Relaxed structures from a DFT study of the aqueous cleavage of the Si-O bond of Si(OH)2-O in the ring Si(OH)2O(SiH2O) (a cluster model of strained SiO2) by HF with H3O⁺; 3 further explicit waters, its parts already together

They can include metastable forms and fragments. Learned potentials proposed many of the starting structures.

The reactants' complex (1 F, 14 H, 8 O and 2 Si atoms, charge +1, singlet), relaxed in B3LYP-D4 in a continuum of water:
25
pbc="F F F"
O -0.79 -1.862 -1.109
Si -1.568 -0.444 -1.286
O -0.904 0.521 -2.379
O -1.804 0.203 0.257
Si -3.494 0.102 0.093
O -3.224 -0.533 -1.448
F 1.694 0.45 -2.582
O 1.213 -1.793 0.885
O 1.716 2.125 1.3
O 2.649 0.166 -0.429
O 0.098 0.228 2.036
H -0.384 -2.294 -1.879
H 0.082 0.514 -2.514
H -4.145 1.42 0.076
H -4.1 -0.859 1.026
H 0.705 1.013 1.809
H 2.243 -0.619 0.011
H 1.506 -2.598 1.339
H 0.522 -2.059 0.24
H 1.283 2.897 0.897
H 2.31 2.482 1.981
H 2.398 0.931 0.142
H 2.121 0.322 -1.609
H 0.581 -0.612 1.712
H -0.708 0.297 1.43

The products' complex (1 F, 14 H, 8 O and 2 Si atoms, charge +1, singlet), relaxed in B3LYP-D4 in a continuum of water:
25
pbc="F F F"
O 0.063 -0.953 -2.3
Si 0.654 -1.962 -1.157
O 2.045 -1.489 -0.497
O -0.542 -2.189 -0.102
Si -1.191 -1.858 1.374
O -0.733 -0.34 1.846
F 0.975 -3.366 -1.864
O 1.824 0.339 1.452
O -2.018 0.789 -1.83
O 1.118 2.675 0.154
O -1.327 1.766 0.388
H 0.629 -0.656 -3.03
H 2.047 -0.795 0.218
H -2.657 -1.835 1.253
H -0.702 -2.869 2.331
H 1.714 1.233 1.051
H 2.52 0.417 2.123
H -2.845 0.287 -1.753
H 0.242 -0.13 1.883
H -1.634 1.378 -0.535
H -1.324 0.125 -2.056
H 1.447 2.737 -0.759
H 1.289 3.544 0.552
H -0.411 2.18 0.261
H -1.184 0.973 0.996

An intermediate (1 F, 14 H, 8 O and 2 Si atoms, charge +1, singlet), relaxed in B3LYP-D4 in a continuum of water:
25
pbc="F F F"
O 0.043 1.814 -0.687
Si 0.193 1.733 0.995
O 1.566 1.004 1.606
O -1.12 2.136 2.003
Si -1.888 0.657 1.959
O -0.69 0.11 0.958
F 0.839 3.285 1.078
O 0.202 -2.024 0.078
O -1.365 0.458 -2.219
O 2.575 -1.408 0.791
O -0.163 -1.815 -2.567
H 0.38 2.619 -1.111
H 2.294 -0.53 1.152
H -1.941 -0.017 3.272
H -3.225 0.712 1.333
H -0.699 -2.51 -2.987
H -2.225 0.283 -1.795
H 0.115 -2.018 -0.917
H -0.242 -1.132 0.441
H -0.916 -0.441 -2.388
H -0.77 1.021 -1.543
H 2.912 -1.91 1.55
H 1.195 -1.907 0.316
H 2.291 1.62 1.792
H 0.641 -1.74 -3.109

An intermediate (1 F, 14 H, 8 O and 2 Si atoms, charge +1, singlet), relaxed in B3LYP-D4 in a continuum of water:
25
pbc="F F F"
O -0.026 0.485 -1.634
Si -0.582 -0.481 -0.402
O 0.34 -1.758 0.127
O -2.052 -0.003 0.512
Si -1.269 1.012 1.645
O 0.107 0.613 0.848
F -1.563 -1.415 -1.385
O 2.478 1.649 -1.647
O -4.402 -0.617 0.137
O 2.636 1.017 0.824
O 3 -1.512 0.836
H -0.284 0.203 -2.525
H 0.165 -2.601 -0.319
H -1.388 0.486 3.014
H -1.704 2.41 1.51
H -4.726 -0.27 -0.712
H 1.555 1.307 -1.736
H 1.628 0.948 0.955
H 2.424 2.602 -1.821
H -4.52 -1.581 0.084
H -3.079 -0.289 0.326
H 2.708 1.333 -0.154
H 2.927 0.028 0.832
H 2.07 -1.709 0.565
H 3.557 -1.857 0.12

An intermediate (1 F, 14 H, 8 O and 2 Si atoms, charge +1, singlet), relaxed in B3LYP-D4 in a continuum of water:
25
pbc="F F F"
O -0.788 1.441 -1.357
Si -0.523 1.346 0.281
O 0.896 0.462 0.74
O -1.644 1.869 1.443
Si -2.526 0.454 1.532
O -1.49 -0.192 0.409
F 0.366 2.753 0.374
O -0.899 -2.227 -0.886
O -0.409 -0.803 -2.945
O 1.269 -2.127 0.664
O 3.209 1.42 0.991
H -0.394 2.216 -1.788
H 0.974 -0.547 0.753
H -2.463 -0.192 2.858
H -3.917 0.597 1.06
H 3.516 1.852 0.177
H -1.082 -0.856 -3.642
H -0.03 -2.419 -0.438
H -1.258 -1.421 -0.316
H -0.683 -1.778 -1.789
H -0.57 0.055 -2.483
H 2.166 -2.316 0.342
H 1.19 -2.599 1.51
H 1.836 0.904 0.835
H 3.254 2.109 1.675
